Relaxed structures from a DFT study of Cu on Ru's site at the basal ⟨a⟩ edge dislocation in Ru (P63/mmc)

They can include metastable forms and reference structures, such as a clean host or a free molecule. Learned potentials proposed many of the starting structures, and made any amorphous part.

The defect in the dipole's cell (CuRu743), relaxed in PBEsol with the first 500 atoms held:
744
Lattice="41.8698 0 0 0.0729 25.5336 2.3305 0 0 9.3219" pbc="T T T"
Ru 9.901 5.577 0.554
Ru 15.733 1.311 0.733
Ru 7.262 1.406 0.698
Ru 10.095 1.443 0.69
Ru 12.938 1.419 0.696
Ru 16.022 5.474 0.738
Ru 13.245 5.621 0.669
Ru 26.88 0.746 0.822
Ru 29.653 0.678 0.839
Ru 24.102 0.865 0.804
Ru 21.319 1.009 0.784
Ru 18.534 1.159 0.763
Ru 26.981 4.971 0.786
Ru 24.264 5.072 0.781
Ru 21.541 5.201 0.775
Ru 18.815 5.339 0.767
Ru 8.628 3.496 1.405
Ru 11.547 3.532 1.365
Ru 31.076 15.544 1.428
Ru 28.512 15.559 1.446
Ru 20.036 3.173 1.536
Ru 17.249 3.324 1.504
Ru 14.428 3.473 1.461
Ru 25.691 7.139 1.548
Ru 28.376 7.061 1.546
Ru 28.44 11.312 1.517
Ru 25.809 11.398 1.529
Ru 23.187 11.537 1.545
Ru 25.926 15.669 1.498
Ru 23.345 15.846 1.531
Ru 28.304 2.821 1.577
Ru 25.554 2.906 1.566
Ru 22.799 3.031 1.552
Ru 23.013 7.254 1.551
Ru 20.35 7.39 1.56
Ru 17.712 7.539 1.58
Ru 15.136 7.723 1.636
Ru 20.576 11.691 1.563
Ru 17.971 11.848 1.583
Ru 15.368 11.998 1.605
Ru 7.533 12.089 1.621
Ru 10.146 12.115 1.636
Ru 12.755 12.094 1.623
Ru 20.738 16.004 1.55
Ru 18.112 16.15 1.561
Ru 4.835 16.262 1.568
Ru 7.493 16.35 1.574
Ru 15.468 16.273 1.569
Ru 10.153 16.38 1.577
Ru 12.812 16.356 1.575
Ru 12.62 7.874 1.74
Ru 10.159 7.818 1.769
Ru 11.422 5.6 2.842
Ru 8.68 5.588 2.918
Ru 28.592 17.646 2.932
Ru 31.086 17.719 2.886
Ru 33.555 17.657 2.933
Ru 8.665 1.425 3.028
Ru 11.523 1.447 3.008
Ru 14.332 1.374 3.049
Ru 28.467 13.443 3.032
Ru 26.085 17.808 3.018
Ru 36.075 17.835 3.034
Ru 25.491 0.802 3.143
Ru 22.711 0.936 3.125
Ru 19.927 1.083 3.104
Ru 17.135 1.235 3.081
Ru 28.34 4.937 3.118
Ru 25.622 5.018 3.114
Ru 22.904 5.135 3.109
Ru 20.179 5.269 3.102
Ru 17.424 5.408 3.087
Ru 14.637 5.551 3.055
Ru 28.409 9.181 3.082
Ru 25.753 9.265 3.088
Ru 23.11 9.389 3.096
Ru 20.483 9.535 3.108
Ru 17.877 9.694 3.126
Ru 25.853 13.541 3.052
Ru 23.251 13.691 3.074
Ru 20.646 13.848 3.094
Ru 18.035 14.002 3.112
Ru 15.413 14.139 3.127
Ru 7.516 14.218 3.138
Ru 12.781 14.225 3.141
Ru 10.149 14.255 3.145
Ru 23.505 17.998 3.076
Ru 38.666 18.003 3.083
Ru 20.871 18.149 3.099
Ru 41.309 18.143 3.099
Ru 2.106 18.274 3.105
Ru 18.208 18.285 3.106
Ru 4.784 18.389 3.108
Ru 15.529 18.399 3.109
Ru 7.47 18.469 3.11
Ru 10.157 18.503 3.111
Ru 12.845 18.476 3.11
Ru 23.964 22.217 3.147
Ru 21.185 22.365 3.122
Ru 1.918 22.499 3.104
Ru 18.419 22.509 3.104
Ru 4.67 22.621 3.091
Ru 15.664 22.633 3.09
Ru 7.418 22.709 3.08
Ru 10.166 22.745 3.076
Ru 12.916 22.717 3.08
Ru 28.269 0.706 3.165
Ru 15.295 9.866 3.158
Ru 7.577 9.971 3.202
Ru 10.145 9.992 3.228
Ru 12.716 9.982 3.209
Ru 26.804 22.048 3.212
Ru 35.439 22.073 3.187
Ru 29.651 22.044 3.258
Ru 32.563 22.01 3.283
Ru 10.095 3.496 3.707
Ru 12.965 3.523 3.729
Ru 15.847 3.402 3.819
Ru 7.219 3.535 3.766
Ru 29.798 15.538 3.765
Ru 32.359 15.541 3.765
Ru 27.219 15.601 3.803
Ru 24.638 15.758 3.849
Ru 6.004 24.78 3.836
Ru 14.339 24.794 3.835
Ru 8.776 24.852 3.818
Ru 11.563 24.857 3.816
Ru 26.929 2.857 3.902
Ru 24.178 2.965 3.89
Ru 21.42 3.101 3.875
Ru 18.645 3.248 3.851
Ru 27.032 7.095 3.877
Ru 24.351 7.192 3.88
Ru 21.679 7.32 3.885
Ru 19.028 7.463 3.896
Ru 16.419 7.627 3.931
Ru 27.124 11.348 3.852
Ru 24.496 11.463 3.868
Ru 21.881 11.614 3.884
Ru 19.273 11.769 3.903
Ru 16.671 11.926 3.925
Ru 14.065 12.057 3.946
Ru 22.046 15.927 3.871
Ru 19.427 16.079 3.886
Ru 3.511 16.205 3.895
Ru 16.792 16.215 3.895
Ru 6.163 16.311 3.901
Ru 14.141 16.321 3.902
Ru 8.823 16.374 3.906
Ru 11.482 16.376 3.906
Ru 25.163 20.055 3.914
Ru 37.018 20.067 3.911
Ru 22.414 20.2 3.89
Ru 39.795 20.197 3.889
Ru 0.649 20.329 3.881
Ru 19.677 20.339 3.882
Ru 3.369 20.455 3.876
Ru 16.955 20.466 3.876
Ru 6.086 20.557 3.871
Ru 8.803 20.618 3.868
Ru 11.521 20.618 3.868
Ru 14.239 20.567 3.871
Ru 25.485 24.225 3.919
Ru 22.684 24.381 3.895
Ru 19.899 24.53 3.872
Ru 17.116 24.674 3.852
Ru 13.884 7.835 4.021
Ru 8.841 12.116 3.961
Ru 11.449 12.112 3.962
Ru 34.244 19.921 3.964
Ru 28.156 19.956 4.011
Ru 28.278 24.123 3.964
Ru 31.118 24.094 3.968
Ru 8.9 7.882 4.086
Ru 11.399 7.853 4.086
Ru 30.942 19.965 4.109
Ru 10.269 5.571 5.209
Ru 29.826 17.681 5.232
Ru 32.326 17.655 5.23
Ru 13.051 5.58 5.301
Ru 27.34 17.704 5.299
Ru 34.816 17.721 5.333
Ru 21.319 1.009 5.445
Ru 18.533 1.158 5.423
Ru 15.732 1.314 5.398
Ru 7.263 1.408 5.362
Ru 10.099 1.441 5.35
Ru 12.938 1.415 5.354
Ru 26.981 4.971 5.446
Ru 24.264 5.072 5.442
Ru 21.542 5.2 5.436
Ru 18.805 5.34 5.428
Ru 16.055 5.485 5.403
Ru 27.08 9.217 5.416
Ru 24.429 9.324 5.422
Ru 21.794 9.461 5.431
Ru 19.177 9.613 5.447
Ru 29.773 13.424 5.356
Ru 27.157 13.481 5.372
Ru 24.552 13.614 5.393
Ru 21.949 13.77 5.415
Ru 19.341 13.926 5.434
Ru 24.804 17.913 5.388
Ru 37.364 17.922 5.394
Ru 22.193 18.076 5.422
Ru 39.986 18.074 5.423
Ru 0.77 18.21 5.434
Ru 19.542 18.219 5.433
Ru 3.444 18.335 5.437
Ru 16.87 18.346 5.438
Ru 6.126 18.435 5.439
Ru 14.188 18.442 5.44
Ru 8.813 18.493 5.441
Ru 11.502 18.498 5.441
Ru 0.54 22.431 5.442
Ru 19.799 22.439 5.442
Ru 3.295 22.563 5.428
Ru 17.041 22.574 5.428
Ru 6.044 22.671 5.416
Ru 8.793 22.734 5.408
Ru 11.54 22.739 5.406
Ru 14.29 22.681 5.415
Ru 26.879 0.745 5.482
Ru 29.655 0.68 5.501
Ru 24.102 0.865 5.465
Ru 16.585 9.782 5.469
Ru 14.003 9.938 5.516
Ru 16.725 14.076 5.45
Ru 6.198 14.183 5.463
Ru 8.833 14.246 5.474
Ru 14.098 14.19 5.466
Ru 11.465 14.251 5.474
Ru 25.371 22.137 5.498
Ru 36.843 22.145 5.501
Ru 22.573 22.291 5.466
Ru 8.864 9.995 5.552
Ru 11.425 9.997 5.553
Ru 28.251 22.013 5.587
Ru 31.119 22.04 5.611
Ru 33.997 21.997 5.553
Ru 8.654 3.524 6.037
Ru 11.563 3.492 6.06
Ru 14.411 3.491 6.104
Ru 31.078 15.544 6.089
Ru 28.507 15.555 6.109
Ru 10.173 24.868 6.145
Ru 28.303 2.821 6.237
Ru 25.555 2.905 6.227
Ru 22.8 3.03 6.213
Ru 20.034 3.174 6.195
Ru 17.253 3.323 6.17
Ru 25.691 7.139 6.209
Ru 28.375 7.061 6.207
Ru 23.013 7.254 6.212
Ru 20.35 7.39 6.219
Ru 17.717 7.541 6.242
Ru 28.44 11.312 6.177
Ru 25.809 11.4 6.19
Ru 23.187 11.538 6.206
Ru 20.576 11.691 6.224
Ru 17.971 11.849 6.244
Ru 25.928 15.674 6.16
Ru 23.345 15.846 6.192
Ru 20.739 16.005 6.21
Ru 18.112 16.15 6.222
Ru 4.835 16.262 6.229
Ru 7.493 16.349 6.235
Ru 15.468 16.273 6.23
Ru 10.152 16.38 6.238
Ru 12.812 16.356 6.235
Ru 23.795 20.131 6.23
Ru 38.414 20.13 6.224
Ru 21.04 20.27 6.215
Ru 41.158 20.264 6.215
Ru 2.01 20.394 6.209
Ru 18.316 20.404 6.209
Ru 4.727 20.509 6.204
Ru 15.597 20.52 6.204
Ru 7.445 20.594 6.2
Ru 10.162 20.626 6.198
Ru 12.879 20.6 6.2
Ru 24.083 24.305 6.236
Ru 21.291 24.456 6.213
Ru 18.507 24.604 6.193
Ru 4.617 24.726 6.174
Ru 15.727 24.736 6.174
Ru 7.388 24.823 6.159
Ru 12.949 24.831 6.153
Ru 15.139 7.734 6.302
Ru 15.369 11.998 6.266
Ru 7.533 12.088 6.28
Ru 10.145 12.115 6.297
Ru 12.755 12.094 6.286
Ru 26.579 19.988 6.261
Ru 35.618 19.996 6.271
Ru 29.694 24.09 6.309
Ru 32.552 24.109 6.29
Ru 26.886 24.164 6.268
Ru 10.139 7.82 6.431
Ru 12.633 7.89 6.387
Ru 32.526 19.946 6.404
Ru 29.79 19.934 6.478
Ru 8.727 5.606 7.514
Ru 31.066 17.72 7.548
Ru 11.46 5.591 7.553
Ru 33.562 17.645 7.607
Ru 28.604 17.662 7.579
Ru 17.135 1.237 7.741
Ru 8.673 1.441 7.674
Ru 11.529 1.432 7.689
Ru 14.325 1.382 7.705
Ru 14.614 5.551 7.693
Ru 28.409 9.181 7.743
Ru 25.753 9.266 7.749
Ru 28.466 13.443 7.695
Ru 25.854 13.541 7.713
Ru 23.251 13.691 7.735
Ru 26.087 17.817 7.684
Ru 36.074 17.832 7.694
Ru 23.509 18.001 7.739
Ru 38.669 18.001 7.742
Ru 7.418 22.709 7.742
Ru 10.167 22.744 7.737
Ru 12.915 22.716 7.74
Ru 28.265 0.705 7.822
Ru 25.493 0.8 7.807
Ru 22.712 0.935 7.785
Ru 19.926 1.083 7.765
Ru 28.34 4.937 7.779
Ru 25.622 5.018 7.775
Ru 22.904 5.135 7.77
Ru 20.178 5.269 7.763
Ru 17.427 5.41 7.752
Ru 23.109 9.389 7.757
Ru 20.483 9.535 7.768
Ru 17.878 9.694 7.788
Ru 15.296 9.871 7.82
Ru 20.646 13.849 7.755
Ru 18.035 14.002 7.772
Ru 15.413 14.14 7.789
Ru 7.516 14.219 7.8
Ru 12.781 14.225 7.801
Ru 10.149 14.255 7.806
Ru 20.871 18.149 7.758
Ru 41.309 18.143 7.761
Ru 2.105 18.275 7.767
Ru 18.207 18.285 7.767
Ru 4.785 18.389 7.769
Ru 15.53 18.399 7.77
Ru 7.469 18.47 7.771
Ru 10.158 18.503 7.772
Ru 12.845 18.476 7.771
Ru 23.968 22.215 7.813
Ru 21.182 22.366 7.782
Ru 1.919 22.499 7.765
Ru 18.419 22.508 7.765
Ru 4.671 22.622 7.751
Ru 15.664 22.633 7.752
Ru 7.572 9.978 7.861
Ru 10.147 9.992 7.889
Ru 12.711 9.979 7.872
Ru 32.588 22.04 7.914
Ru 26.789 22.065 7.855
Ru 35.429 22.061 7.863
Ru 29.669 22.006 7.952
Ru 7.233 3.523 8.403
Ru 10.09 3.501 8.373
Ru 12.978 3.547 8.415
Ru 29.799 15.545 8.422
Ru 32.359 15.534 8.429
Ru 21.419 3.101 8.536
Ru 18.647 3.249 8.515
Ru 15.836 3.402 8.469
Ru 27.032 7.094 8.539
Ru 24.351 7.193 8.541
Ru 21.679 7.32 8.545
Ru 27.124 11.346 8.514
Ru 24.496 11.464 8.529
Ru 21.881 11.613 8.545
Ru 27.218 15.601 8.463
Ru 24.641 15.761 8.508
Ru 22.045 15.927 8.533
Ru 19.428 16.078 8.547
Ru 39.789 20.197 8.549
Ru 0.649 20.33 8.542
Ru 19.678 20.338 8.543
Ru 3.37 20.455 8.537
Ru 16.956 20.466 8.537
Ru 6.086 20.557 8.532
Ru 8.803 20.615 8.529
Ru 11.521 20.622 8.529
Ru 14.238 20.566 8.532
Ru 19.899 24.531 8.533
Ru 17.116 24.675 8.513
Ru 6.003 24.781 8.498
Ru 8.778 24.85 8.479
Ru 14.338 24.793 8.495
Ru 11.565 24.858 8.479
Ru 26.929 2.857 8.563
Ru 24.178 2.964 8.551
Ru 19.03 7.463 8.559
Ru 16.42 7.631 8.595
Ru 19.273 11.769 8.564
Ru 16.671 11.928 8.587
Ru 8.841 12.112 8.62
Ru 11.449 12.118 8.625
Ru 14.064 12.053 8.607
Ru 3.511 16.204 8.556
Ru 16.792 16.216 8.557
Ru 6.163 16.312 8.562
Ru 14.141 16.32 8.564
Ru 8.823 16.373 8.567
Ru 11.483 16.377 8.567
Ru 27.972 19.916 8.646
Ru 34.109 19.956 8.64
Ru 25.195 20.064 8.578
Ru 37.046 20.061 8.569
Ru 22.405 20.2 8.551
Ru 28.279 24.119 8.621
Ru 31.122 24.092 8.628
Ru 25.484 24.228 8.584
Ru 22.684 24.38 8.554
Ru 13.888 7.837 8.66
Ru 8.905 7.877 8.739
Ru 11.405 7.865 8.753
Ru 31.312 19.96 8.766
Ru 29.821 17.669 9.887
Ru 32.321 17.66 9.899
Ru 29.773 13.418 10.015
Ru 27.158 13.485 10.033
Ru 27.336 17.702 9.981
Ru 34.813 17.72 9.978
Ru 24.803 17.91 10.046
Ru 27.08 9.218 10.076
Ru 24.429 9.323 10.083
Ru 21.794 9.461 10.093
Ru 19.177 9.613 10.107
Ru 16.581 9.779 10.133
Ru 24.551 13.611 10.053
Ru 21.949 13.771 10.076
Ru 19.341 13.926 10.095
Ru 16.725 14.075 10.112
Ru 6.198 14.181 10.124
Ru 8.833 14.248 10.134
Ru 11.465 14.249 10.136
Ru 14.098 14.192 10.126
Ru 37.364 17.924 10.055
Ru 22.192 18.076 10.081
Ru 39.985 18.074 10.086
Ru 0.77 18.21 10.094
Ru 19.542 18.219 10.095
Ru 3.444 18.335 10.098
Ru 16.87 18.346 10.099
Ru 6.126 18.434 10.101
Ru 14.188 18.444 10.101
Ru 8.813 18.495 10.102
Ru 11.502 18.497 10.102
Ru 22.571 22.291 10.124
Ru 0.54 22.431 10.102
Ru 19.8 22.439 10.104
Ru 3.295 22.563 10.089
Ru 17.041 22.575 10.089
Ru 6.044 22.671 10.077
Ru 8.793 22.735 10.068
Ru 11.541 22.739 10.069
Ru 14.289 22.68 10.076
Ru 14.004 9.938 10.177
Ru 8.863 10.001 10.21
Ru 11.424 9.991 10.218
Ru 28.238 21.991 10.223
Ru 33.982 22.011 10.238
Ru 25.381 22.137 10.17
Ru 36.852 22.145 10.153
Ru 31.124 22.035 10.268
Ru 4.617 24.724 10.837
Ru 15.725 24.739 10.833
Ru 7.392 24.823 10.816
Ru 12.953 24.833 10.817
Ru 10.167 24.869 10.807
Ru 26.602 19.988 10.945
Ru 35.639 19.993 10.914
Ru 23.791 20.129 10.887
Ru 38.411 20.131 10.888
Ru 21.041 20.27 10.877
Ru 41.159 20.264 10.876
Ru 2.01 20.394 10.87
Ru 18.316 20.404 10.87
Ru 4.728 20.509 10.865
Ru 15.597 20.52 10.865
Ru 7.445 20.593 10.861
Ru 10.162 20.626 10.859
Ru 12.88 20.6 10.861
Ru 26.892 24.157 10.934
Ru 24.082 24.303 10.898
Ru 21.292 24.456 10.874
Ru 18.506 24.604 10.854
Ru 29.687 24.105 10.951
Ru 32.544 24.093 10.967
Ru 29.75 19.946 11.086
Ru 32.478 19.928 11.131
Ru 4.471 1.298 0.74
Ru 4.171 5.47 0.747
Ru 7.102 5.578 0.681
Ru 32.441 0.684 0.838
Ru 35.215 0.751 0.818
Ru 37.988 0.868 0.802
Ru 40.768 1.008 0.783
Ru 1.676 1.149 0.762
Ru 29.699 4.915 0.788
Ru 32.417 4.919 0.786
Ru 35.138 4.976 0.785
Ru 37.85 5.073 0.779
Ru 40.568 5.198 0.775
Ru 1.424 5.334 0.767
Ru 0.189 3.17 1.536
Ru 2.962 3.31 1.513
Ru 5.787 3.47 1.456
Ru 31.065 7.032 1.546
Ru 33.753 7.064 1.547
Ru 36.455 7.145 1.546
Ru 39.114 7.256 1.546
Ru 31.073 11.28 1.511
Ru 33.706 11.315 1.516
Ru 36.34 11.404 1.53
Ru 38.963 11.537 1.546
Ru 33.651 15.554 1.456
Ru 36.231 15.683 1.505
Ru 38.817 15.849 1.535
Ru 41.429 15.997 1.55
Ru 31.052 2.791 1.58
Ru 33.801 2.824 1.574
Ru 36.549 2.91 1.564
Ru 39.299 3.036 1.553
Ru 41.762 7.388 1.554
Ru 2.549 7.53 1.576
Ru 5.147 7.698 1.621
Ru 41.577 11.686 1.56
Ru 2.316 11.837 1.58
Ru 4.92 11.983 1.602
Ru 2.19 16.139 1.56
Ru 7.662 7.888 1.708
Ru 5.596 5.536 3.048
Ru 31.078 13.42 3.021
Ru 33.689 13.445 3.037
Ru 36.601 0.805 3.142
Ru 39.378 0.943 3.123
Ru 0.286 1.078 3.104
Ru 3.071 1.223 3.083
Ru 5.875 1.366 3.051
Ru 31.058 4.91 3.12
Ru 33.774 4.94 3.115
Ru 36.49 5.023 3.108
Ru 39.207 5.14 3.111
Ru 0.062 5.269 3.098
Ru 2.804 5.401 3.091
Ru 31.07 9.156 3.08
Ru 33.729 9.184 3.08
Ru 36.386 9.269 3.084
Ru 39.032 9.388 3.097
Ru 41.662 9.531 3.102
Ru 2.405 9.681 3.121
Ru 36.302 13.548 3.053
Ru 38.905 13.687 3.077
Ru 41.514 13.845 3.094
Ru 2.259 13.99 3.111
Ru 4.883 14.127 3.126
Ru 38.251 22.217 3.148
Ru 41.029 22.362 3.12
Ru 31.045 0.668 3.172
Ru 33.83 0.71 3.159
Ru 4.991 9.848 3.151
Ru 4.373 3.386 3.818
Ru 29.758 11.285 3.843
Ru 32.389 11.288 3.843
Ru 34.942 15.607 3.811
Ru 29.679 2.797 3.911
Ru 32.426 2.8 3.909
Ru 35.174 2.864 3.901
Ru 37.919 2.966 3.888
Ru 40.681 3.099 3.874
Ru 1.572 3.242 3.857
Ru 29.721 7.038 3.876
Ru 32.41 7.041 3.875
Ru 35.094 7.097 3.876
Ru 37.776 7.197 3.874
Ru 40.448 7.322 3.878
Ru 1.234 7.456 3.895
Ru 3.855 7.608 3.921
Ru 35.024 11.347 3.854
Ru 37.652 11.472 3.866
Ru 40.274 11.615 3.882
Ru 1.013 11.759 3.901
Ru 3.618 11.913 3.922
Ru 6.224 12.042 3.942
Ru 37.52 15.774 3.852
Ru 40.12 15.929 3.874
Ru 0.873 16.071 3.886
Ru 36.747 24.236 3.919
Ru 39.541 24.382 3.893
Ru 0.45 24.524 3.873
Ru 3.228 24.663 3.854
Ru 6.406 7.809 3.983
Ru 33.954 24.125 3.956
Ru 40.768 1.005 5.444
Ru 1.676 1.15 5.425
Ru 4.471 1.295 5.398
Ru 29.699 4.918 5.449
Ru 35.133 4.974 5.442
Ru 37.859 5.056 5.444
Ru 40.559 5.184 5.439
Ru 1.423 5.333 5.426
Ru 4.194 5.465 5.408
Ru 6.972 5.612 5.356
Ru 29.739 9.16 5.41
Ru 32.402 9.158 5.412
Ru 35.062 9.222 5.412
Ru 37.723 9.346 5.425
Ru 40.345 9.486 5.429
Ru 1.099 9.604 5.441
Ru 32.381 13.418 5.356
Ru 34.997 13.49 5.376
Ru 37.604 13.618 5.395
Ru 40.21 13.772 5.415
Ru 0.951 13.918 5.434
Ru 3.57 14.061 5.449
Ru 32.442 0.682 5.499
Ru 35.214 0.752 5.481
Ru 37.988 0.866 5.462
Ru 32.42 4.919 5.45
Ru 3.7 9.758 5.466
Ru 6.279 9.924 5.505
Ru 39.644 22.291 5.46
Ru 5.778 3.46 6.131
Ru 33.646 15.562 6.115
Ru 31.052 2.791 6.241
Ru 33.802 2.825 6.237
Ru 36.547 2.909 6.224
Ru 39.3 3.035 6.21
Ru 0.189 3.169 6.195
Ru 2.965 3.312 6.17
Ru 31.062 7.032 6.207
Ru 33.772 7.066 6.207
Ru 36.437 7.141 6.207
Cu 39.114 7.259 6.21
Ru 41.777 7.387 6.218
Ru 2.535 7.53 6.232
Ru 31.073 11.279 6.172
Ru 33.708 11.315 6.178
Ru 36.338 11.404 6.187
Ru 38.963 11.536 6.205
Ru 41.579 11.69 6.22
Ru 2.316 11.836 6.24
Ru 36.232 15.685 6.166
Ru 38.818 15.84 6.194
Ru 41.429 16.001 6.211
Ru 2.19 16.138 6.222
Ru 38.146 24.305 6.235
Ru 40.931 24.45 6.214
Ru 1.839 24.594 6.194
Ru 5.147 7.693 6.281
Ru 4.921 11.984 6.263
Ru 35.341 24.166 6.268
Ru 7.668 7.878 6.38
Ru 3.071 1.222 7.744
Ru 5.872 1.363 7.714
Ru 5.575 5.539 7.726
Ru 31.07 9.155 7.739
Ru 33.73 9.185 7.743
Ru 36.389 9.265 7.746
Ru 39.031 9.416 7.745
Ru 31.076 13.42 7.682
Ru 33.689 13.444 7.696
Ru 36.302 13.54 7.715
Ru 38.906 13.695 7.737
Ru 31.051 0.667 7.832
Ru 33.827 0.711 7.823
Ru 36.602 0.813 7.801
Ru 39.378 0.936 7.784
Ru 0.285 1.084 7.764
Ru 31.059 4.91 7.779
Ru 33.775 4.939 7.778
Ru 36.494 5.025 7.771
Ru 39.209 5.12 7.757
Ru 0.056 5.27 7.762
Ru 2.806 5.4 7.752
Ru 41.66 9.526 7.765
Ru 2.403 9.683 7.784
Ru 4.99 9.845 7.811
Ru 41.513 13.837 7.756
Ru 2.259 13.99 7.771
Ru 4.883 14.127 7.787
Ru 38.255 22.218 7.805
Ru 41.028 22.357 7.781
Ru 40.675 3.098 8.537
Ru 1.574 3.243 8.514
Ru 4.364 3.386 8.487
Ru 29.721 7.039 8.537
Ru 32.409 7.04 8.535
Ru 35.093 7.098 8.536
Ru 37.774 7.195 8.54
Ru 40.452 7.321 8.547
Ru 29.757 11.287 8.503
Ru 32.389 11.286 8.504
Ru 35.025 11.349 8.512
Ru 37.654 11.469 8.53
Ru 40.272 11.615 8.544
Ru 34.941 15.608 8.471
Ru 37.522 15.77 8.514
Ru 40.12 15.929 8.534
Ru 0.872 16.069 8.547
Ru 0.449 24.52 8.534
Ru 3.229 24.663 8.515
Ru 29.679 2.798 8.57
Ru 32.425 2.8 8.571
Ru 35.176 2.865 8.561
Ru 37.924 2.967 8.55
Ru 1.237 7.457 8.551
Ru 3.856 7.607 8.582
Ru 1.012 11.758 8.56
Ru 3.618 11.911 8.582
Ru 6.223 12.046 8.604
Ru 33.956 24.127 8.621
Ru 36.747 24.23 8.578
Ru 39.542 24.387 8.554
Ru 6.409 7.81 8.657
Ru 32.381 13.422 10.019
Ru 34.998 13.485 10.035
Ru 29.739 9.159 10.072
Ru 32.4 9.161 10.071
Ru 35.062 9.22 10.076
Ru 37.713 9.33 10.08
Ru 40.347 9.463 10.09
Ru 1.099 9.605 10.104
Ru 3.7 9.762 10.124
Ru 37.604 13.619 10.057
Ru 40.21 13.77 10.078
Ru 0.951 13.917 10.094
Ru 3.569 14.061 10.11
Ru 39.642 22.288 10.123
Ru 6.282 9.922 10.167
Ru 35.347 24.169 10.925
Ru 38.145 24.306 10.895
Ru 40.93 24.449 10.874
Ru 1.838 24.595 10.854
